Relaxed crystal structures

KNaTeO3·3H2O (P31c), relaxed in r2SCAN+rVV10:
{"group": "P31c", "cell": {"a": 6.456, "c": 8.76}, "sites": [["K", "2b", "1/3", "2/3", 0], ["Na", "2b", "1/3", "2/3", 0.4284], ["H", "6c", 0.0217, 0.4342, 0.707], ["H", "6c", 0.0584, 0.6886, 0.6946], ["Te", "2a", 0, 0, 0.4643], ["O", "6c", 0.0051, 0.5546, 0.2645], ["O", "6c", 0.0887, 0.2893, 0.563]]}

(H3O)NaH3IO6 (R3), relaxed in r2SCAN+rVV10:
{"group": "R3", "cell": {"a": 6.198, "c": 12.337}, "sites": [["I", "3a", 0, 0, 0], ["Na", "3a", 0, 0, 0.5155], ["O", "3a", 0, 0, 0.3182], ["O", "9b", 0.2427, -0.0117, 0.0955], ["O", "9b", 0.2533, 0.2503, 0.9208], ["H", "9b", 0.3192, 0.1371, 0.1433], ["H", "9b", 0.3058, 0.4955, 0.9593]]}

(H3O)NaH3IO6 (R3), relaxed in r2SCAN+rVV10:
{"group": "R3", "cell": {"a": 5.921, "c": 13.16}, "sites": [["I", "3a", 0, 0, 0], ["Na", "3a", 0, 0, 0.3654], ["O", "3a", 0, 0, 0.5542], ["O", "9b", 0.2733, 1.02, 0.086], ["O", "9b", 0.2341, 0.2876, 0.9265], ["H", "9b", 0.3109, 0.1327, 0.1473], ["H", "9b", 0.4881, 0.3098, 0.9101]]}

NaH6TeO6F (R3), relaxed in r2SCAN+rVV10:
{"group": "R3", "cell": {"a": 5.929, "c": 13.414}, "sites": [["Te", "3a", 0, 0, 0], ["Na", "3a", 0, 0, 0.3715], ["F", "3a", 0, 0, 0.5501], ["O", "9b", 0.2817, 0.0208, 0.0777], ["O", "9b", 0.2355, 0.2918, 0.9185], ["H", "9b", 0.3174, 0.1263, 0.139], ["H", "9b", 0.4097, 0.3006, 0.9085]]}

NaOH·2H2O (Cm), relaxed in r2SCAN+rVV10:
{"group": "Cm", "cell": {"a": 7.929, "b": 4.666, "c": 4.425, "beta": 98.21}, "sites": [["Na", "2a", 0, 0, 0], ["O", "2a", 0.1196, 0, 0.5232], ["O", "2a", 0.5711, 0, 0.0223], ["O", "2a", 0.7693, 0, 0.5633], ["H", "2a", 0.6475, 0, 0.2229], ["H", "2a", 0.6477, 0, 0.8661], ["H", "2a", 0.8855, 0, 0.5182], ["H", "4b", 0.193, 0.1757, 0.5434]]}

NaOH·3H2O (Cm), relaxed in r2SCAN+rVV10:
{"group": "Cm", "cell": {"a": 6.572, "b": 6.676, "c": 4.683, "beta": 119.59}, "sites": [["Na", "2a", 0, 0, 0], ["O", "4b", 0.2879, 0.2535, 0.1079], ["O", "2a", 0.6455, 0, 0.4418], ["O", "2a", 0.2397, 0, 0.5931], ["H", "4b", 0.7506, 0.1688, 0.2558], ["H", "4b", 0.4246, 0.1656, 0.25], ["H", "2a", 0.6052, 0, 0.6143], ["H", "4b", 0.2484, 0.1151, 0.7254]]}

NaF·3H2O (Cm), relaxed in r2SCAN+rVV10:
{"group": "Cm", "cell": {"a": 6.617, "b": 6.779, "c": 4.873, "beta": 126.73}, "sites": [["Na", "2a", 0, 0, 0], ["O", "2a", 0.2813, 0, 0.6118], ["F", "2a", 0.7142, 0, 0.436], ["O", "4b", 0.312, 0.2415, 0.1173], ["H", "4b", 0.2855, 0.1116, 0.7393], ["H", "4b", 0.2826, 0.3339, 0.2463], ["H", "4b", 0.4604, 0.1628, 0.2866]]}

NaOH·3H2O (Pc), relaxed in r2SCAN+rVV10:
{"group": "Pc", "cell": {"a": 4.692, "b": 4.68, "c": 8.868, "beta": 113.73}, "sites": [["Na", "2a", 0, 0.8223, 0], ["O", "2a", 0.5431, 0.834, 0.0532], ["O", "2a", 0.0343, 0.3166, 0.0523], ["O", "2a", 0.6552, 0.342, 0.22], ["O", "2a", 0.2515, 0.7809, 0.2975], ["H", "2a", 0.6193, 0.4535, 0.3026], ["H", "2a", 0.1296, 0.6967, 0.3521], ["H", "2a", 0.3685, 0.9327, 0.3717], ["H", "2a", 0.5956, 0.9862, 0.1368], ["H", "2a", 0.5862, 0.6464, 0.1135], ["H", "2a", 0.9247, 0.3298, 0.1265], ["H", "2a", 0.2627, 0.3213, 0.1235]]}

NaOH·3H2O (Pc), relaxed in r2SCAN:
{"group": "Pc", "cell": {"a": 4.731, "b": 4.713, "c": 8.962, "beta": 113.64}, "sites": [["Na", "2a", 0, 0.8249, 0], ["O", "2a", 0.5429, 0.8371, 0.0523], ["O", "2a", 0.0379, 0.3199, 0.0519], ["O", "2a", 0.6558, 0.3457, 0.2167], ["O", "2a", 0.2469, 0.7863, 0.2952], ["H", "2a", 0.6247, 0.4538, 0.3004], ["H", "2a", 0.1299, 0.698, 0.3498], ["H", "2a", 0.3646, 0.9342, 0.37], ["H", "2a", 0.5959, 0.9889, 0.1344], ["H", "2a", 0.5864, 0.6513, 0.1123], ["H", "2a", 0.9291, 0.3324, 0.1253], ["H", "2a", 0.264, 0.3252, 0.1219]]}

NaOH·3H2O (Cm), relaxed in r2SCAN:
{"group": "Cm", "cell": {"a": 6.911, "b": 6.646, "c": 4.563, "beta": 106.89}, "sites": [["Na", "2a", 0, 0, 0], ["O", "2a", 0.1133, 0, 0.5308], ["O", "2a", 0.5602, 0, 0.2953], ["O", "4b", 0.2636, 0.254, 0.0292], ["H", "2a", 0.5988, 0, 0.5156], ["H", "4b", 0.1784, 0.1152, 0.6519], ["H", "4b", 0.1998, 0.3384, 0.1575], ["H", "4b", 0.3711, 0.1659, 0.1628]]}

NaOH·3H2O (Cmc21), relaxed in r2SCAN+rVV10:
{"group": "Cmc2_1", "cell": {"a": 6.776, "b": 6.501, "c": 8.067}, "sites": [["Na", "4a", 0, 0.19, 0], ["O", "8b", 0.258, 0.4352, 0.052], ["O", "4a", 0, 0.6699, 0.2181], ["O", "4a", 0, 0.2222, 0.3003], ["H", "4a", 0, 0.5556, 0.2952], ["H", "8b", 0.1126, 0.1768, 0.3656], ["H", "8b", 0.172, 0.8515, 0.1353], ["H", "8b", 0.1642, 0.5275, 0.1132]]}

NaOH·3H2O (P21), relaxed in r2SCAN+rVV10:
{"group": "P2_1", "cell": {"a": 6.288, "b": 5.729, "c": 6.392, "beta": 119.79}, "sites": [["Na", "2a", -0.0529, 0.25, -0.0164], ["O", "2a", 0.307, 0.0511, 0.0192], ["O", "2a", 0.0186, -0.0095, 0.2981], ["O", "2a", 0.6682, -0.0404, 0.7442], ["O", "2a", 0.3495, 0.2833, 0.6719], ["H", "2a", 0.3416, 0.357, 0.5302], ["H", "2a", 0.4543, 0.9517, 0.1327], ["H", "2a", 0.33, 0.1086, 0.888], ["H", "2a", 0.8866, 0.922, 0.3218], ["H", "2a", 0.1292, 0.0744, 0.4468], ["H", "2a", 0.6252, 0.8207, 0.8043], ["H", "2a", 0.5343, 0.0787, 0.7055]]}

NaOH·3H2O (P63), relaxed in r2SCAN+rVV10:
{"group": "P6_3", "cell": {"a": 6.479, "c": 5.36}, "sites": [["Na", "2a", 0, 0, 0.25], ["O", "6c", 0.249, -0.0797, -0.006], ["O", "2b", "1/3", "2/3", 0.356], ["H", "2b", "1/3", "2/3", 0.5364], ["H", "6c", 0.4034, 0.0525, 0.9384], ["H", "6c", 0.2874, 0.8395, 0.1256]]}
